Relaxed crystal structures

ScTi2N2 (P-3m1), relaxed in r2SCAN:
{"group": "P-3m1", "cell": {"a": 3.071, "c": 7.399}, "sites": [["Sc", "1a", 0, 0, 0], ["N", "2d", "1/3", "2/3", 0.1851], ["Ti", "2d", "1/3", "2/3", 0.6715]]}
